Relaxed surfaces of MnIr2Ga4 (R-3m)

Miller indices refer to the conventional cell with roughly a = 4.3 Å, c = 20.4 Å. A slab's termination, or an adsorbate's site, needn't be the most stable one. Unless it was free, the lattice is the bulk crystal's, which may come from another functional.

A (0001) slab (8 Ga, 4 Ir and 2 Mn atoms, net moment 6.8 μB), relaxed in r2SCAN:
14
Lattice="4.2477 0 0 -2.1239 3.6786 0 0 0 26.4927" pbc="T T F"
Ga 0 0 7.27
Ir 2.124 1.226 8.299
Ga 0 2.452 8.686
Mn 0 0 9.912
Ga 2.124 1.226 10.939
Ir 0 2.452 11.408
Ga 0 0 12.562
Ga 0 2.452 13.93
Ir 0 0 15.085
Ga 2.124 1.226 15.554
Mn 0 2.452 16.58
Ga 0 0 17.807
Ir 2.124 1.226 18.194
Ga 0 2.452 19.222

A (01-15) slab (16 Ga, 8 Ir and 4 Mn atoms, net moment 15.2 μB), relaxed in r2SCAN:
28
Lattice="4.2477 0 0 2.1239 9.1434 0 0 0 24.3515" pbc="T T F"
Ga 2.123 7.956 7.425
Ga 4.246 1.588 7.551
Ir 2.123 0.102 7.657
Ga 2.122 4.957 8.008
Mn 4.246 6.549 8.107
Ir 4.246 3.844 8.817
Ga 2.123 2.22 9.015
Ir 2.123 7.014 10.025
Ga 4.247 8.606 10.011
Ga 4.248 5.834 10.598
Mn 2.124 4.218 10.756
Ga 4.248 2.552 10.962
Ir 2.124 1.407 11.646
Ga 2.124 8.872 11.763
Ga 2.124 6.225 12.589
Ir 4.248 4.547 12.706
Ga 2.124 3.402 13.389
Mn 4.248 1.735 13.595
Ga 2.124 0.12 13.753
Ga 4.248 6.491 14.341
Ir 2.124 8.083 14.327
Ga 4.249 3.734 15.336
Ir 2.125 2.109 15.534
Mn 4.249 8.547 16.245
Ga 4.249 0.996 16.343
Ir 4.249 5.851 16.695
Ga 2.126 4.366 16.801
Ga 2.125 7.141 16.927

A (01-12) slab (24 Ga, 12 Ir and 6 Mn atoms, net moment 23 μB), relaxed in r2SCAN:
42
Lattice="7.2129 0 0 0 8.4954 0 0 0 24.6984" pbc="T T F"
Mn 7.201 0.015 7.492
Ga 5.84 2.268 7.868
Ga 5.797 6.277 7.909
Ga 2.561 0.005 8.113
Ga 2.389 4.264 8.255
Ir 4.944 0.028 8.931
Ir 1.079 2.061 8.901
Ir 1.057 6.463 8.907
Ir 4.796 4.251 8.984
Ga 0.085 4.263 9.535
Ga 3.485 2.099 9.568
Ga 3.464 6.43 9.604
Ga 0.218 0.01 10.035
Mn 5.978 2.155 10.608
Mn 5.95 6.36 10.639
Ga 4.486 0.074 11.378
Ga 4.439 4.179 11.423
Ga 1.342 2.172 11.494
Ga 1.308 6.336 11.526
Ir 7.042 4.256 12.1
Ir 3.704 6.385 12.271
Ir 6.969 8.482 12.427
Ir 3.632 2.116 12.599
Ga 2.153 0.036 13.173
Ga 2.119 4.199 13.204
Ga 6.235 2.193 13.275
Ga 6.187 6.297 13.32
Mn 4.724 0.012 14.06
Mn 4.695 4.217 14.09
Ga 3.243 6.361 14.664
Ga 7.189 4.273 15.131
Ga 7.21 8.437 15.095
Ga 3.376 2.108 15.164
Ir 5.878 2.12 15.714
Ir 2.382 4.31 15.797
Ir 5.729 6.343 15.768
Ir 2.403 8.404 15.792
Ga 1.072 2.107 16.443
Ga 0.9 6.366 16.585
Ga 4.877 0.095 16.79
Ga 4.834 4.104 16.83
Mn 3.472 6.357 17.206

A (01-18) slab (20 Ga, 10 Ir and 5 Mn atoms, net moment 18.8 μB), relaxed in r2SCAN:
35
Lattice="4.2477 0 0 0 11.9265 0 0 0 23.1255" pbc="T T F"
Ga 0 7.136 6.923
Ga 0 10.106 6.995
Ga 0 4.394 7.369
Mn 2.124 8.625 7.387
Ir 2.124 11.322 7.533
Ir 2.124 5.904 7.563
Ga 0 0.804 7.755
Ga 2.124 4.031 9.193
Ga 2.124 1.125 9.352
Ir 0 8.614 9.35
Ir 0 2.729 9.505
Mn 0 5.796 9.516
Ga 2.124 7.355 9.696
Ga 2.124 10.177 9.689
Ga 0 1.075 11.406
Ir 2.124 5.553 11.413
Ga 0 10.02 11.428
Mn 2.124 2.673 11.563
Ga 0 4.271 11.72
Ga 0 7.252 11.698
Ir 2.124 11.72 11.713
Ga 2.124 7.096 13.437
Ga 2.124 9.918 13.43
Ir 0 2.617 13.62
Mn 0 11.477 13.61
Ga 2.124 4.222 13.773
Ir 0 8.658 13.775
Ga 2.124 1.315 13.933
Ga 0 4.542 15.37
Ir 2.124 5.95 15.593
Ir 2.124 11.369 15.562
Mn 2.124 8.648 15.738
Ga 0 0.952 15.757
Ga 0 7.167 16.13
Ga 0 10.137 16.202

A (11-20) slab (20 Ga, 10 Ir and 5 Mn atoms, net moment 18.6 μB), relaxed in r2SCAN:
35
Lattice="7.2129 0 0 -2.5015 6.9189 0 0 0 22.8154" pbc="T T F"
Ga 0.092 2.721 6.996
Ga 4.619 4.197 6.996
Mn 0 0 7.197
Ga 2.552 0.886 7.152
Ga 2.159 6.032 7.152
Ir 4.923 1.715 7.26
Ir -0.211 5.204 7.26
Ga 3.421 2.551 9.211
Ga 1.29 4.368 9.211
Ga 5.75 0.738 9.325
Ir 1.018 1.731 9.269
Mn -1.251 3.459 9.288
Ir 3.694 5.188 9.269
Ga -1.039 6.181 9.325
Mn 0 0 11.408
Ga 2.529 0.957 11.408
Ir 4.896 1.762 11.408
Ga 0.225 2.699 11.408
Ga 4.486 4.22 11.408
Ir -0.184 5.157 11.408
Ga 2.183 5.962 11.408
Ga 5.75 0.738 13.49
Ir 1.018 1.731 13.546
Mn -1.251 3.459 13.527
Ir 3.694 5.188 13.546
Ga -1.039 6.181 13.49
Ga 3.421 2.551 13.604
Ga 1.29 4.368 13.604
Mn 0 0 15.619
Ir 4.923 1.715 15.555
Ir -0.211 5.204 15.555
Ga 2.552 0.886 15.663
Ga 2.159 6.032 15.663
Ga 0.092 2.721 15.819
Ga 4.619 4.197 15.819
